Computed properties of La4PSe2S (I4/mmm)

This crystal was built from La4PSe3 (I4/mmm; itself a constructed crystal) by replacing 33.3% of the Se by S in an ordered pattern.

The geometry is from r2SCAN (our DFT code, 500 eV cutoff) under symmetry constraints. Values from the hybrid HSE06 (our DFT code), PBEsol (our DFT code) and the machine-learned potential SevenNet-l3i5 follow a separate relaxation.

Computing times, on virtual CPUs of a shared AMD EPYC server
Method | k-points | One run
r2SCAN (our DFT code) | 9×9×9 | 96 s on 1 CPU
PBEsol (our DFT code) | 9×9×9 | 55 s on 1 CPU
r2SCAN+D3(BJ)-ATM (our DFT code) | 9×9×9 | 57 s on 1 CPU
HSE12s (our DFT code) | 7×7×7 | 45 s on 8 CPUs
HSE06 (our DFT code) | 7×7×7 | 43 s on 8 CPUs
SevenNet-l3i5 | n/a | under 1 s on 1 CPU
One run is the wall time to compute the 8-atom cell from scratch, at fixed geometry with those k-points, plus any analysis of its bands, orbitals and charges, which differs between methods.

The formation energy's elemental references include orthorhombic P and the S8 molecule. HSE06 tends to make a metal's bands too wide and its moments too large, so a GGA is often nearer to measurement. The density of states is a broadened average over interpolated bands, and can be 20% or more from the value at the Fermi level itself.

The crystal is tetragonal (I4/mmm). Its primitive cell in POSCAR format:
La4PSe2S
1.0
3.0206 -3.0206 6.0463
-3.0206 3.0206 6.0463
-3.0206 -3.0206 -6.0463
P S Se La
1 1 2 4
Direct
0 0 0
0.5 0.5 0
0.75 0.25 0.5
0.25 0.75 0.5
0.5 0 0.5
0 0.5 0.5
0.2455 0.2455 0
0.7545 0.7545 0

At 0 K, PBEsol finds no imaginary vibration at the zone centre. Its r2SCAN energy of mixing from La4PSe3 and La4PS3 in the I4/mmm structure is +12 meV/atom.

Property | r2SCAN | HSE06 | PBEsol | SevenNet-l3i5
Formation energy (eV/atom) | −2.229 | −2.176 | −1.994 | −1.967
Volume per atom (Å³) | 27.58 | 27.20 | 26.42 | 27.57
Bulk modulus (GPa) | 76 | 78 | 81 | 71
Density of states within 0.4 eV of E_F (states/eV per atom) | 0.49 | 0.38 | 0.50 | n/a
Shear modulus (GPa) | 42 | 44 | 42 | 32
Debye temperature from elasticity (K) | 294 | 300 | 294 | 257

It has no band gap in r2SCAN, and the states at the Fermi level are mainly La d. It has none in HSE12s or HSE06 either. PBEsol+D3 in the program GPAW has no result, as it didn't converge within the allowed steps.